Relaxed structures from a DFT study of an O vacancy near the interface of amorphous Al2O3 on amorphous SiO2

They can include metastable forms and reference structures, such as a clean host or a free molecule. Learned potentials proposed many of the starting structures, and made any amorphous part.

A reaction's end (Al52HO147Si35, charge +1), relaxed in r2SCAN:
235
Lattice="11 0 0 0 11 0 0 0 24.3453" pbc="T T T"
Al 2.424 8.373 0.037
Al 2.542 3.001 0.139
Al 5.341 1.033 0.162
O 2.904 6.36 0.176
Si 7.153 7.449 0.205
O 4.235 8.662 0.324
O 1.119 2.022 0.424
Si 8.971 5.214 0.423
O 4.073 2.212 0.567
Al 6.075 4.834 0.555
O 2.455 10.249 0.628
Al 1.004 0.251 0.698
Al 10.566 2.872 0.847
O 9.463 1.622 1.153
O 7.727 4.392 1.151
O 6.117 6.566 1.157
Al 9.854 7.83 1.23
O 8.088 8.364 1.219
Al 3.948 9.925 1.637
O 2.691 3.908 1.742
O 9.59 6.106 1.678
O 1.843 7.951 1.685
O 5.152 0.215 1.763
Al 2.412 6.264 1.913
O 5.5 4.155 2.061
Al 4.194 3.047 2.199
O 10.955 3.637 2.414
O 0.66 10.904 2.438
Al 8.52 1.301 2.517
O 10.486 8.62 2.616
O 5.687 8.545 2.814
Al 7.331 9.143 2.756
Al 1.283 9.219 2.795
O 7.511 10.874 2.77
Al 5.435 6.808 2.865
Al 7.177 4.151 2.983
O 7.133 2.315 3.112
Al 10.352 5.255 3.056
O 1.23 5.613 3.088
Al 1.562 3.755 3.181
O 3.707 6.45 3.167
O 3.073 9.85 3.169
Al 5.947 0.914 3.266
O 4.486 2.071 3.639
O 8.794 4.465 3.717
Al 0.379 1.03 3.755
O 1.772 2.047 3.761
O 9.646 1.38 3.896
O 6.37 5.664 3.922
O 8.193 8.326 4.04
Al 10.057 8.166 4.33
O 2.806 4.084 4.427
O 10.132 6.405 4.403
O 0.966 8.709 4.527
O 5.557 10.814 4.647
Al 2.989 5.781 4.745
Al 3.877 10.258 4.662
Al 3.212 2.366 4.967
H 0.635 10.037 4.951
O 0.505 0 5.289
Al 9.418 2.331 5.372
O 10.938 3.189 5.432
Al 9.082 5.244 5.363
O 3.101 0.564 5.593
O 3.504 8.785 5.6
Al 6.144 5.908 5.739
Al 7.675 8.185 5.734
O 4.343 5.696 5.829
O 8.386 3.611 6.043
Al 1.837 8.309 5.985
O 7.951 6.414 6.074
O 1.929 6.579 6.134
O 5.973 7.694 6.108
Al 6.401 -0.001 6.247
O 7.814 9.92 6.213
Al 9.552 10.29 6.385
Al 1.734 0.189 6.605
O 9.54 1.093 6.613
O 6.553 1.637 6.58
O 3.492 2.958 6.691
O 10.245 5.381 6.76
Al 4.629 8.474 6.902
Al 10.954 3.812 7.04
O 6.073 4.564 6.992
Al 7.096 3.141 7.13
Al 4.304 4.528 7.266
O 1.664 9.532 7.338
O 5.451 9.977 7.255
O 1.256 1.425 7.708
O 1.493 4.19 7.722
Al 1.809 5.897 7.855
Al 9.743 6.57 7.913
O 10.029 10.368 8.14
Al 10.484 1.174 8.294
Al 2.505 2.79 8.283
O 10.051 2.963 8.349
O 3.51 5.839 8.34
O 0.411 6.853 8.528
O 8.727 7.949 8.497
O 3.919 8.671 8.535
O 7.293 3.197 8.941
O 8.627 5.514 8.867
O 4.211 3.58 8.976
Al 2.376 9.35 9.035
Al 5.637 9.552 8.995
Al 8.869 9.582 9.2
O 7.266 10.294 9.285
Al 8.929 3.829 9.42
Al 7.623 6.879 9.424
O 6.151 7.859 9.614
O 5.013 0.069 9.713
Al 5.784 3.593 9.837
O 1.899 2.674 9.958
O 2.403 10.817 9.977
O 10.824 0.925 10.139
Al 3.686 5.291 10.149
O 1.754 5.394 10.202
Al 0.686 6.808 10.32
O 1.864 8.166 10.316
O 5.601 5.255 10.371
Al 6.64 0.586 10.483
Al 1.551 1.183 10.829
O 8.282 1.184 10.812
O 9.455 9.789 10.804
O 9.829 4.042 10.9
O 5.871 2.351 11.101
Al 4.01 10.791 11.133
Si 9.616 0.34 11.154
O 7.722 6.712 11.156
O 3.977 6.819 11.15
O 10.264 7.178 11.16
Al 1.491 3.891 11.303
Al 5.818 6.938 11.268
Si 2.903 7.94 11.637
O 3.311 4.1 11.688
O 3.666 9.278 11.888
O 5.809 10.868 11.93
O 3.061 0.938 12.081
O 7.593 3.913 12.131
O 0.898 2.292 12.2
Si 9.016 7.019 12.151
Si 9.171 4.218 12.382
Si 6.423 2.928 12.576
O 0.875 4.891 12.627
O 10.115 0.558 12.675
O 1.929 7.317 12.742
O 5.996 7.747 12.818
O 9.226 5.683 13.032
O 8.577 8.202 13.146
Si 10.729 1.926 13.311
O 5.321 3.861 13.312
Si 3.707 4.002 13.285
O 9.678 3.121 13.418
Si 6.1 0.215 13.491
O 6.864 1.662 13.48
Si 1.608 5.934 13.586
Si 3.236 1.077 13.718
Si 7.088 8.39 13.815
O 3.122 2.666 14.009
O 3.062 5.29 14.035
O 6.915 9.999 14.114
O 4.66 0.473 14.173
O 2.137 0.188 14.479
O 0.109 1.663 14.842
O 0.653 6.382 14.783
O 7.069 7.716 15.278
Si 1.059 0.617 15.616
Si 10.961 6.528 16.224
O 0.262 10.361 16.187
O 10.32 8.002 16.443
O 9.778 5.445 16.468
O 1.821 1.358 16.804
Si 6.862 7.853 16.87
O 5.379 7.305 17.209
O 1.127 6.314 17.308
Si 10.667 9.337 17.285
O 7.071 9.432 17.318
O 8.144 1.202 17.641
O 7.781 6.744 17.608
O 1.716 3.784 17.669
Si 8.826 5.533 17.789
O 3.184 8.346 17.901
O 8.178 4.03 17.99
Si 1.865 2.258 18.124
O 9.423 9.984 18.064
Si 7.943 10.6 18.1
Si 1.859 5.27 18.276
O 3.415 5.721 18.296
Si 4.21 7.144 18.276
O 0.688 8.979 18.47
Si 7.995 2.537 18.626
O 3.288 2.024 18.863
O 9.747 6.072 19.017
Si 2.192 9.01 18.985
O 0.725 1.771 19.194
O 2.618 10.529 19.23
O 6.508 2.301 19.264
O 7.258 10.774 19.575
O 1.118 5.249 19.73
O 4.742 7.325 19.815
Si 3.311 0.797 19.924
O 9.034 2.453 19.896
Si 6.32 0.964 20.183
O 4.81 0.432 20.274
Si 10.676 5.754 20.304
O 2.344 8.133 20.341
Si 0.766 1.414 20.79
Si 3.696 7.571 21.032
O 9.741 4.724 21.121
O 10.9 0.124 21.209
O 2.345 1.214 21.185
Si 9.575 3.155 21.267
O 10.991 6.867 21.4
O 0.065 2.608 21.622
O 6.642 1.348 21.693
O 3.439 6.246 21.908
O 4.318 8.699 22.009
O 9.918 9.007 22.173
O 8.564 2.872 22.498
Si 10.113 10.56 22.523
Si 0.026 7.906 22.618
O 8.682 0.254 22.797
Si 7.717 1.541 22.864
O 1.54 8.38 22.925
O 2.542 4.104 23.204
Si 3.483 5.4 23.272
Si 5.073 9.173 23.319
O 5.133 10.743 23.411
O 6.492 8.383 23.455
O 5.007 4.933 23.596
O 8.054 6.262 23.875
O 10.937 10.63 23.894
O 10.513 7.401 24.075
O 6.868 1.774 24.225
O 10.095 4.254 24.229

A reaction's end (Al52HO147Si35, charge +1), relaxed in r2SCAN:
235
Lattice="11 0 0 0 11 0 0 0 24.3453" pbc="T T T"
Al 2.365 8.452 0.04
Al 5.303 0.988 0.143
Al 2.496 2.942 0.14
Si 7.116 7.411 0.133
O 2.85 6.304 0.21
O 4.18 8.621 0.238
O 1.067 1.963 0.398
Si 8.922 5.194 0.41
O 4.051 2.173 0.547
Al 6.009 4.79 0.53
Al 0.999 0.207 0.743
O 2.481 10.252 0.661
Al 10.528 2.83 0.828
O 9.393 1.608 1.13
O 7.663 4.372 1.117
O 6.077 6.541 1.099
O 8.004 8.363 1.179
Al 9.8 7.823 1.321
O 9.487 6.087 1.69
O 1.811 7.991 1.688
Al 4.005 9.791 1.693
O 5.153 0.165 1.751
O 2.616 3.768 1.769
Al 2.32 6.293 1.91
O 5.429 4.155 2.058
Al 4.148 3.005 2.18
O 10.887 3.555 2.41
Al 8.491 1.335 2.525
Al 7.071 9.237 2.518
O 0.635 10.857 2.477
O 5.45 8.579 2.591
O 10.434 8.566 2.75
O 7.482 10.899 2.724
Al 5.33 6.784 2.775
Al 1.309 9.216 2.879
Al 7.122 4.171 2.961
Al 10.291 5.169 3.006
O 1.14 5.555 2.981
O 7.079 2.329 3.106
Al 1.485 3.702 3.203
O 3.627 6.438 3.165
O 3.071 9.867 3.204
Al 5.9 0.939 3.256
O 4.418 2.041 3.63
O 8.73 4.417 3.707
O 6.335 5.742 3.848
Al 0.335 0.884 3.868
O 9.603 1.361 3.931
O 1.66 2.01 3.881
O 7.851 8.518 3.956
H 8.535 9.213 4.048
O 2.732 4.084 4.443
O 10.15 6.295 4.366
Al 10.422 7.995 4.485
O 1.151 8.491 4.516
O 5.568 10.821 4.639
Al 3.871 10.296 4.691
Al 2.99 5.768 4.783
Al 3.154 2.361 4.987
Al 9.405 2.424 5.343
O 10.854 3.406 5.366
Al 9.126 5.201 5.369
O 0.322 10.923 5.401
O 3.036 0.555 5.608
O 3.61 8.813 5.639
Al 6.181 5.944 5.703
O 4.388 5.696 5.795
Al 7.804 8.194 5.783
O 7.97 6.403 5.943
Al 1.958 8.319 6.026
O 8.38 3.663 6.07
O 7.983 10.005 6.103
Al 6.503 0.025 6.202
O 1.992 6.583 6.206
O 6.072 7.716 6.175
Al 9.712 10.499 6.293
O 6.572 1.669 6.541
Al 1.63 0.153 6.573
O 9.526 1.264 6.658
O 3.537 2.972 6.684
O 10.262 5.47 6.786
Al 4.737 8.528 6.933
Al 10.991 3.906 7.022
O 6.109 4.604 6.986
Al 7.102 3.164 7.134
Al 4.351 4.554 7.261
O 5.613 10.002 7.261
O 1.712 9.519 7.367
O 1.281 1.46 7.676
O 1.55 4.223 7.696
Al 1.873 5.92 7.945
Al 9.815 6.641 7.953
O 10.115 10.446 8.06
Al 10.527 1.281 8.288
Al 2.541 2.8 8.251
O 3.597 5.881 8.348
O 10.126 3.073 8.362
O 8.761 8.027 8.448
O 4.008 8.759 8.549
O 0.462 6.902 8.575
O 7.34 3.237 8.941
O 8.659 5.6 8.873
O 4.271 3.611 8.972
Al 2.445 9.392 9.042
Al 5.718 9.621 9.011
Al 8.949 9.671 9.13
O 7.346 10.37 9.286
Al 8.966 3.913 9.402
Al 7.68 6.97 9.435
O 6.209 7.93 9.643
O 5.081 0.127 9.726
Al 5.835 3.631 9.845
O 1.954 2.711 9.936
O 2.461 10.86 9.983
O 10.87 0.992 10.117
Al 3.763 5.33 10.148
O 1.82 5.437 10.153
O 1.935 8.207 10.328
O 5.659 5.293 10.387
Al 0.747 6.856 10.363
Al 6.702 0.641 10.504
O 9.547 9.838 10.739
Al 1.603 1.226 10.818
O 8.34 1.226 10.85
O 9.834 4.107 10.898
Si 9.682 0.38 11.138
O 5.929 2.396 11.117
Al 4.067 10.837 11.139
O 7.779 6.768 11.166
O 4.032 6.856 11.165
O 10.318 7.237 11.188
Al 1.551 3.931 11.274
Al 5.874 6.979 11.28
O 3.355 4.138 11.686
Si 2.968 7.986 11.652
O 3.729 9.324 11.9
O 5.865 10.909 11.944
O 3.107 0.978 12.085
O 0.95 2.349 12.179
O 7.619 3.973 12.183
Si 9.064 7.068 12.172
Si 9.203 4.266 12.389
Si 6.461 2.968 12.603
O 0.916 4.968 12.562
O 10.206 0.583 12.654
O 1.981 7.366 12.754
O 6.038 7.782 12.831
O 9.273 5.729 13.047
O 8.616 8.248 13.169
Si 10.787 1.967 13.291
O 5.344 3.885 13.333
Si 3.733 4.029 13.289
O 9.732 3.157 13.4
Si 6.142 0.252 13.508
O 6.906 1.7 13.503
Si 1.637 5.972 13.574
Si 3.272 1.107 13.724
Si 7.122 8.423 13.836
O 3.141 2.695 14.013
O 3.077 5.313 14.033
O 6.947 10.031 14.14
O 4.699 0.512 14.181
O 2.177 0.208 14.481
O 0.165 1.704 14.823
O 0.664 6.376 14.773
O 7.081 7.73 15.289
Si 1.074 0.625 15.6
O 0.242 10.367 16.121
Si 10.959 6.52 16.212
O 10.327 7.999 16.413
O 9.768 5.447 16.466
O 1.807 1.327 16.828
Si 6.853 7.845 16.882
O 5.375 7.271 17.213
Si 10.663 9.349 17.236
O 1.109 6.287 17.307
O 7.045 9.425 17.332
O 8.128 1.202 17.628
O 7.78 6.743 17.619
O 1.644 3.744 17.722
Si 8.828 5.534 17.799
O 3.171 8.302 17.886
O 8.188 4.027 18.003
O 9.415 9.987 18.013
Si 7.933 10.598 18.087
Si 1.831 2.215 18.157
Si 1.829 5.243 18.287
O 3.393 5.668 18.26
Si 4.189 7.093 18.263
O 0.69 9.014 18.42
Si 7.991 2.529 18.625
O 3.261 2.001 18.89
O 9.746 6.078 19.028
Si 2.184 8.983 18.963
O 0.708 1.681 19.222
O 2.652 10.482 19.244
O 6.504 2.298 19.264
O 7.266 10.772 19.569
O 1.11 5.269 19.753
O 4.691 7.251 19.813
Si 3.311 0.766 19.941
O 9.028 2.416 19.896
Si 6.326 0.958 20.182
O 4.818 0.429 20.282
Si 10.657 5.744 20.327
O 2.286 8.08 20.309
Si 0.76 1.363 20.827
Si 3.636 7.531 21.018
O 9.717 4.687 21.102
O 2.341 1.161 21.208
O 10.895 0.091 21.3
Si 9.57 3.119 21.265
O 10.935 6.821 21.473
O 0.067 2.588 21.618
O 6.66 1.332 21.689
O 3.371 6.24 21.939
O 4.273 8.705 21.932
O 9.863 8.975 22.218
O 8.576 2.836 22.511
Si 10.086 10.52 22.597
Si 10.976 7.882 22.674
O 8.661 0.226 22.863
Si 7.705 1.522 22.886
O 1.495 8.37 22.926
O 2.484 4.066 23.219
Si 3.413 5.37 23.291
Si 5.026 9.143 23.253
O 6.442 8.336 23.386
O 5.14 10.707 23.376
O 4.946 4.896 23.574
O 8.043 6.242 23.829
O 10.902 10.546 23.979
O 6.818 1.768 24.219
O 10.067 4.245 24.244
O 10.488 7.427 24.16

A reaction's end (Al52HO147Si35, charge +1), relaxed in r2SCAN:
235
Lattice="11 0 0 0 11 0 0 0 24.3453" pbc="T T T"
Al 5.333 1 0.138
Al 2.387 8.328 0.057
Al 2.496 2.917 0.17
O 2.868 6.319 0.213
Si 7.111 7.399 0.245
O 1.061 1.935 0.383
Si 8.9 5.134 0.421
O 4.188 8.67 0.366
O 4.068 2.173 0.556
Al 6.001 4.802 0.595
O 2.36 10.24 0.612
Al 0.879 0.192 0.736
Al 10.529 2.798 0.824
O 9.442 1.533 1.146
O 7.654 4.333 1.173
O 6.059 6.531 1.188
Al 9.847 7.722 1.2
O 8.089 8.281 1.249
Al 3.825 9.988 1.596
O 5.123 0.172 1.742
O 9.539 6.004 1.679
O 1.862 7.94 1.723
O 2.617 3.743 1.801
Al 2.385 6.253 1.958
O 5.434 4.122 2.109
Al 4.151 2.978 2.215
O 10.933 3.539 2.381
Al 8.489 1.254 2.512
O 10.511 8.539 2.545
O 0.62 10.855 2.497
Al 7.404 9.091 2.798
O 7.484 10.83 2.76
Al 5.439 6.751 2.925
Al 1.268 9.181 2.853
Al 7.127 4.091 3.005
Al 10.332 5.114 3.027
O 1.184 5.539 3.048
O 5.815 8.438 2.982
O 7.08 2.257 3.103
Al 5.91 0.854 3.246
O 3.697 6.406 3.199
O 3.061 9.849 3.177
Al 1.494 3.683 3.267
O 4.408 1.981 3.641
O 8.789 4.238 3.761
Al 0.308 0.879 3.881
O 9.594 1.386 3.92
O 1.637 1.996 3.945
O 6.428 5.613 3.947
O 8.391 8.465 4.11
Al 10.168 8.035 4.238
O 10.061 6.318 4.28
O 2.794 4.052 4.458
O 0.92 8.575 4.524
Al 3.848 10.278 4.679
O 5.539 10.832 4.677
Al 3.016 5.748 4.797
Al 3.171 2.327 5.012
Al 9.364 2.698 5.115
O 10.881 3.599 5.233
Al 9.124 5.312 5.394
O 0.198 10.937 5.434
O 2.977 0.515 5.609
O 3.521 8.808 5.621
O 4.409 5.713 5.823
Al 6.217 5.956 5.773
Al 7.805 8.274 5.784
Al 1.842 8.325 5.973
O 8.381 3.816 6.106
O 7.999 6.495 6.066
O 6.058 7.766 6.108
H 9.852 8.288 6.058
O 8.014 10.1 6.096
Al 6.476 0.068 6.211
O 1.983 6.595 6.157
Al 9.589 10.898 6.301
Al 1.557 0.15 6.579
O 9.546 1.607 6.576
O 6.614 1.704 6.581
O 3.569 2.948 6.699
O 10.314 5.561 6.744
Al 10.998 3.975 6.942
Al 4.694 8.537 6.89
O 6.114 4.628 7.048
Al 7.151 3.206 7.16
O 5.604 10 7.236
Al 4.352 4.564 7.278
O 1.627 9.516 7.357
O 1.263 1.504 7.649
O 1.571 4.249 7.625
Al 9.804 6.773 7.845
Al 1.857 5.952 7.91
O 10.001 10.695 8.021
Al 2.535 2.825 8.235
Al 10.536 1.459 8.309
O 3.577 5.906 8.34
O 10.178 3.231 8.373
O 8.768 8.153 8.423
O 0.458 6.974 8.527
O 3.975 8.791 8.514
O 8.696 5.726 8.84
O 7.387 3.315 8.963
O 4.268 3.645 8.981
Al 2.407 9.408 9.019
Al 5.681 9.648 8.989
Al 8.921 9.795 9.089
O 7.302 10.425 9.267
Al 8.991 4.056 9.387
Al 7.723 7.085 9.429
O 6.202 7.969 9.62
O 5.043 0.157 9.703
Al 5.849 3.679 9.836
O 1.934 2.747 9.916
O 2.418 10.885 9.958
O 10.848 1.087 10.115
Al 3.742 5.351 10.137
O 1.778 5.465 10.122
Al 0.712 6.893 10.315
O 1.909 8.234 10.318
O 5.638 5.322 10.399
Al 6.666 0.679 10.494
O 9.571 9.898 10.68
Al 1.59 1.266 10.809
O 8.307 1.244 10.858
O 9.82 4.173 10.908
Si 9.669 0.433 11.124
O 5.924 2.428 11.096
O 7.774 6.806 11.148
O 4.011 6.888 11.135
Al 4.035 10.861 11.114
O 10.309 7.278 11.184
Al 1.518 3.972 11.256
Al 5.86 6.998 11.25
Si 2.948 8.012 11.635
O 3.324 4.172 11.67
O 3.707 9.353 11.879
O 5.83 10.938 11.925
O 3.083 1.007 12.06
O 0.938 2.388 12.176
O 7.607 4 12.2
Si 9.054 7.105 12.165
Si 9.188 4.306 12.4
O 10.197 0.616 12.64
Si 6.446 2.989 12.592
O 0.901 5.008 12.552
O 1.985 7.404 12.76
O 6.019 7.797 12.807
O 9.252 5.772 13.054
O 8.593 8.29 13.152
Si 10.777 1.995 13.29
O 5.318 3.897 13.314
Si 3.709 4.05 13.271
O 9.732 3.194 13.403
Si 6.111 0.272 13.491
O 6.882 1.716 13.49
Si 1.634 6.006 13.56
Si 3.243 1.13 13.702
Si 7.095 8.442 13.818
O 3.111 2.717 13.994
O 3.067 5.335 14.023
O 6.906 10.048 14.126
O 4.668 0.538 14.164
O 2.148 0.22 14.445
O 0.138 1.702 14.823
O 0.663 6.411 14.759
O 7.056 7.742 15.269
Si 1.059 0.618 15.585
O 0.253 10.349 16.123
Si 10.97 6.516 16.202
O 9.79 5.425 16.433
O 10.324 7.985 16.43
O 1.809 1.31 16.81
Si 6.867 7.838 16.867
O 5.397 7.275 17.241
Si 10.68 9.333 17.247
O 1.135 6.276 17.283
O 7.078 9.412 17.327
O 8.136 1.185 17.609
O 7.802 6.723 17.574
O 1.692 3.734 17.665
Si 8.836 5.504 17.755
O 3.195 8.301 17.919
O 8.18 4.005 17.953
O 9.443 9.986 18.032
Si 1.851 2.21 18.13
Si 7.957 10.587 18.085
Si 1.86 5.226 18.251
O 3.42 5.668 18.265
Si 4.213 7.092 18.291
O 0.705 8.972 18.428
Si 7.995 2.515 18.598
O 3.282 1.993 18.859
O 9.755 6.025 18.991
Si 2.195 8.977 18.985
O 0.727 1.702 19.21
O 6.512 2.282 19.247
O 2.62 10.494 19.235
O 7.29 10.765 19.568
O 1.13 5.216 19.709
O 4.708 7.246 19.847
Si 3.319 0.763 19.917
O 9.043 2.423 19.86
O 4.823 0.385 20.227
Si 6.324 0.941 20.161
Si 10.683 5.708 20.278
O 2.324 8.106 20.349
Si 0.78 1.352 20.811
O 9.756 4.676 21.101
Si 3.654 7.508 21.056
O 2.366 1.18 21.189
Si 9.575 3.108 21.241
O 10.952 0.05 21.275
O 10.995 6.827 21.367
O 0.054 2.547 21.617
O 6.604 1.321 21.681
O 3.364 6.186 21.933
O 4.29 8.614 22.052
O 9.885 8.932 22.17
O 8.546 2.827 22.456
Si 10.086 10.482 22.539
Si 0.001 7.834 22.609
O 8.661 0.21 22.737
Si 7.702 1.499 22.833
O 1.502 8.329 22.946
O 2.48 4.056 23.262
Si 3.423 5.348 23.305
Si 5.036 9.138 23.348
O 5.082 10.712 23.393
O 6.46 8.365 23.517
O 4.951 4.89 23.622
O 7.983 6.201 23.895
O 10.483 7.269 24.042
O 10.819 10.499 23.964
O 6.871 1.716 24.208
O 10.009 4.165 24.216

A reaction's end (Al52HO147Si35, charge +1), relaxed in r2SCAN:
235
Lattice="11 0 0 0 11 0 0 0 24.3453" pbc="T T T"
Al 2.387 8.376 0.035
Al 5.371 0.984 0.126
Al 2.512 2.884 0.131
O 2.87 6.324 0.193
Si 7.135 7.406 0.262
O 1.057 1.933 0.38
Si 8.919 5.145 0.428
O 4.191 8.678 0.363
O 4.083 2.134 0.521
Al 6.013 4.797 0.581
O 2.378 10.272 0.606
Al 0.878 0.195 0.751
Al 10.532 2.795 0.851
O 9.472 1.516 1.215
O 7.668 4.341 1.162
O 6.069 6.527 1.18
Al 9.871 7.745 1.222
O 8.107 8.28 1.281
Al 3.843 10.002 1.592
O 5.17 0.158 1.736
O 9.567 6.023 1.68
O 1.833 7.965 1.684
O 2.639 3.684 1.768
Al 2.385 6.294 1.924
O 5.449 4.087 2.081
Al 4.179 2.933 2.181
O 10.939 3.547 2.405
O 0.634 10.847 2.515
Al 8.513 1.243 2.582
O 10.506 8.516 2.616
O 7.538 10.793 2.843
Al 5.43 6.751 2.901
Al 7.447 9.047 2.868
Al 1.275 9.172 2.866
Al 7.145 4.079 2.995
Al 10.322 5.122 3.026
O 1.217 5.54 3.024
O 5.843 8.421 3.004
O 7.085 2.238 3.103
Al 1.535 3.678 3.197
O 3.688 6.425 3.167
O 3.08 9.824 3.17
Al 5.927 0.826 3.265
O 4.399 1.946 3.624
O 8.768 4.329 3.729
Al 0.309 0.846 3.914
O 6.378 5.592 3.922
O 9.611 1.387 3.994
O 1.577 2.028 3.999
O 8.402 8.301 4.172
Al 10.224 7.968 4.323
O 2.802 4.041 4.417
O 10.166 6.241 4.39
O 0.982 8.554 4.526
Al 2.958 5.748 4.746
Al 3.861 10.226 4.686
O 5.546 10.759 4.66
Al 3.159 2.311 4.993
Al 9.375 2.486 5.361
O 10.71 3.649 5.441
Al 9.258 5.09 5.416
O 0.229 10.905 5.464
O 2.991 0.493 5.584
O 3.572 8.753 5.64
Al 6.115 5.846 5.702
O 4.334 5.71 5.803
Al 7.856 8.176 5.857
Al 1.874 8.321 5.996
O 8.311 3.661 6.114
O 7.956 6.216 6.13
O 1.958 6.575 6.147
O 8.039 10 6.113
O 6.121 7.642 6.167
Al 6.501 10.954 6.183
Al 9.667 10.658 6.413
O 6.57 1.598 6.475
Al 1.595 0.159 6.593
O 9.527 1.385 6.721
O 3.509 2.925 6.682
O 6.022 4.501 6.936
Al 4.732 8.442 6.925
O 10.214 5.614 6.956
Al 7.029 3.083 7.13
Al 10.954 4.053 7.139
H 8.017 5.887 7.135
O 5.657 9.902 7.241
Al 4.291 4.526 7.253
Al 10.177 7.325 7.402
O 1.695 9.537 7.358
O 1.249 1.491 7.676
O 1.576 4.269 7.672
Al 1.919 5.973 7.927
O 10.084 10.543 8.138
Al 2.514 2.805 8.25
O 3.635 5.905 8.326
Al 10.52 1.384 8.363
O 10.094 3.167 8.416
O 0.631 7.137 8.462
O 8.892 8.062 8.512
O 3.994 8.759 8.536
O 8.169 5.519 8.597
O 7.24 3.098 8.931
O 4.207 3.604 8.964
Al 2.434 9.403 9.033
Al 5.717 9.61 9.004
Al 8.952 9.709 9.211
Al 8.795 4.019 9.302
O 7.34 10.381 9.306
Al 7.75 6.995 9.365
O 6.238 7.922 9.583
O 5.074 0.141 9.687
Al 5.772 3.609 9.843
O 1.9 2.747 9.922
O 2.444 10.899 9.947
Al 3.746 5.364 10.142
O 1.788 5.492 10.072
O 10.847 1.052 10.165
Al 0.732 6.937 10.267
O 5.603 5.26 10.409
O 1.927 8.268 10.367
Al 6.684 0.673 10.497
Al 1.59 1.261 10.827
O 9.616 4.242 10.82
O 9.559 9.883 10.806
O 8.309 1.242 10.903
O 5.884 2.41 11.144
O 7.809 6.763 11.096
O 4.027 6.896 11.124
O 10.327 7.277 11.143
Al 4.051 10.868 11.103
Si 9.665 0.429 11.193
Al 1.524 3.986 11.24
Al 5.891 6.957 11.213
O 3.304 4.176 11.678
Si 2.981 8.023 11.661
O 3.744 9.364 11.888
O 5.829 10.938 11.922
O 3.067 0.994 12.06
Si 9.068 7.104 12.123
O 0.936 2.421 12.175
O 7.524 4.026 12.291
Si 9.108 4.329 12.358
O 0.881 5.065 12.479
Si 6.392 2.977 12.64
O 10.21 0.641 12.696
O 2.037 7.424 12.805
O 6.046 7.752 12.774
O 9.251 5.783 13.027
O 8.599 8.289 13.109
Si 10.779 2.045 13.296
O 9.719 3.228 13.337
Si 3.659 4.028 13.29
O 5.259 3.869 13.369
Si 6.087 0.249 13.495
O 6.843 1.7 13.529
Si 1.605 6.019 13.541
Si 3.214 1.103 13.704
Si 7.105 8.418 13.788
O 3.066 2.686 14
O 2.998 5.298 14.044
O 6.886 10.018 14.11
O 4.634 0.497 14.16
O 2.098 0.214 14.442
O 0.611 6.417 14.723
O 0.146 1.786 14.837
O 7.078 7.725 15.247
Si 1.026 0.654 15.586
O 0.186 10.405 16.122
Si 10.954 6.532 16.181
O 9.778 5.442 16.429
O 10.324 8.007 16.419
O 1.802 1.311 16.816
Si 6.872 7.845 16.842
O 1.136 6.285 17.243
O 5.395 7.296 17.212
Si 10.671 9.354 17.242
O 7.085 9.422 17.294
O 8.149 1.188 17.607
O 7.79 6.732 17.575
O 1.696 3.746 17.66
Si 8.833 5.52 17.754
O 3.212 8.336 17.915
O 8.191 4.014 17.961
Si 1.855 2.222 18.128
O 9.437 9.974 18.06
Si 7.956 10.588 18.076
Si 1.86 5.247 18.225
O 3.418 5.694 18.237
Si 4.219 7.114 18.271
O 0.722 8.997 18.402
Si 8.006 2.52 18.593
O 3.291 2.003 18.849
O 9.755 6.057 18.983
Si 2.203 8.998 18.982
O 0.739 1.722 19.222
O 6.522 2.288 19.242
O 2.613 10.513 19.265
O 7.279 10.762 19.553
O 1.133 5.251 19.686
O 4.717 7.25 19.83
Si 3.326 0.787 19.921
O 9.051 2.422 19.858
O 4.827 0.401 20.231
Si 6.331 0.946 20.153
Si 10.687 5.732 20.265
O 2.334 8.11 20.338
Si 0.799 1.376 20.823
Si 3.663 7.503 21.041
O 9.764 4.689 21.077
O 2.389 1.227 21.198
Si 9.58 3.124 21.231
O 0.003 0.061 21.307
O 10.996 6.835 21.374
O 0.054 2.562 21.624
O 6.625 1.318 21.672
O 3.367 6.179 21.913
O 4.31 8.593 22.053
O 9.892 8.951 22.161
O 8.543 2.861 22.446
Si 0.006 7.854 22.606
Si 10.111 10.493 22.55
O 8.702 0.25 22.736
Si 7.72 1.52 22.82
O 1.511 8.356 22.922
O 2.494 4.048 23.247
Si 3.43 5.348 23.291
Si 5.054 9.128 23.346
O 5.107 10.701 23.379
O 6.481 8.37 23.533
O 4.959 4.895 23.611
O 8.014 6.22 23.902
O 10.818 10.478 23.994
O 10.502 7.311 24.054
O 6.896 1.723 24.199
O 10.023 4.163 24.236
